Relaxed structures from a DFT study of the aqueous cleavage of the Sc-N bond of Sc(OH)2(H2O)-NHSc(OH)2(H2O) (a cluster model of ScN) by HCl; 3 further explicit waters, its parts already together

They can include metastable forms and fragments. Learned potentials proposed many of the starting structures.

The reactants' complex (1 Cl, 16 H, 1 N, 9 O and 2 Sc atoms, singlet), relaxed in B3LYP-D4 in a continuum of water:
29
pbc="F F F"
O -0.678 3.298 2.297
Sc 0.05 1.917 1.129
O 1.892 1.802 0.339
O 0.764 0.621 2.744
N -1.225 0.246 0.599
Sc -0.156 -1.537 -0.178
O 1.002 -1.577 1.484
O -1.442 -2.966 0.248
O 1.325 -0.223 -1.243
Cl -0.282 1.391 -3.425
O -0.587 2.901 -0.747
O 1.097 -3.065 -1.306
O -1.259 -1.249 -2.145
H -0.271 4.036 2.769
H 2.665 1.655 0.902
H 0.896 -0.321 2.346
H 0.189 0.523 3.518
H -1.942 0.526 -0.077
H 1.212 -2.388 1.966
H -2 -3.463 -0.365
H 0.964 0.252 -2.025
H 1.665 0.518 -0.648
H -1.742 -0.072 1.426
H -0.497 2.427 -1.617
H -1.461 3.321 -0.761
H 2.02 -2.842 -1.505
H 1.106 -3.981 -0.985
H -1.082 -0.403 -2.629
H -2.224 -1.344 -2.112

The products' complex (1 Cl, 16 H, 1 N, 9 O and 2 Sc atoms, singlet), relaxed in B3LYP-D4 in a continuum of water:
29
pbc="F F F"
O 0.289 2.191 -1.391
Sc 0.491 0.223 -1.864
O 0.636 0.283 -3.828
O -1.383 -0.181 -0.855
N 0.385 -2.11 -2.056
Sc -0.286 0.975 2.262
O 1.432 -0.173 1.639
O -1.886 1.441 1.173
O 0.764 2.516 1.094
Cl -0.219 2.213 4.34
O 2.183 0.02 -0.795
O -0.964 -0.812 2.877
O -1.206 -2.354 0.711
H -0.482 2.714 -1.654
H 0.686 1.12 -4.311
H -1.406 -1.043 -0.353
H -1.643 0.503 -0.164
H 0.202 -2.559 -1.154
H 1.404 -1.116 1.863
H -1.968 2.355 0.861
H 1.721 2.617 1.203
H 0.588 2.432 0.078
H -0.352 -2.426 -2.692
H 2.875 -0.618 -1.017
H 1.784 -0.107 0.672
H 1.261 -2.501 -2.413
H -1.779 -0.845 3.399
H -1.985 -2.921 0.806
H -1.143 -1.836 1.568

An intermediate (1 Cl, 16 H, 1 N, 9 O and 2 Sc atoms, singlet), relaxed in B3LYP-D4 in a continuum of water:
29
pbc="F F F"
O 0.848 3.817 -1.108
Sc 0.771 1.963 -0.403
O -1.095 2.625 0.673
O 2.39 1.136 -1.338
N -0.501 0.424 -1.325
Sc -0.312 -1.596 -0.521
O 1.758 -1.347 -1.273
O 0.602 -1.068 1.417
O 0.458 -3.629 0.121
Cl -1.145 -2.813 -2.504
O 1.425 1.365 1.426
O -2.039 -1.579 0.484
O -2.387 0.648 1.883
H 1.521 4.095 -1.745
H -1.751 3.127 0.167
H 2.098 -0.379 -1.325
H 2.631 1.402 -2.237
H -1.488 0.691 -1.302
H 2.466 -1.882 -0.885
H 0.95 -0.104 1.493
H 0.012 -4.434 -0.187
H 0.649 -3.769 1.063
H -0.252 0.379 -2.319
H 1.13 1.823 2.226
H 0.011 -1.199 2.174
H -2.869 -1.852 0.068
H -2.017 0.477 2.762
H -1.598 1.893 1.14
H -2.264 -0.209 1.372

A reactant or product on its own (1 Cl, 4 H, 3 O and 1 Sc atoms, singlet), relaxed in B3LYP-D4 in a continuum of water:
9
pbc="F F F"
O 0.832 -0.825 1.314
Sc 0.096 0.353 -0.327
O -0.333 -0.891 -1.72
O -1.392 1.366 0.33
Cl 1.844 1.849 -1.066
H 1.497 -1.524 1.195
H -1.157 -1.138 -2.16
H 0.963 -0.461 2.206
H -2.349 1.27 0.227
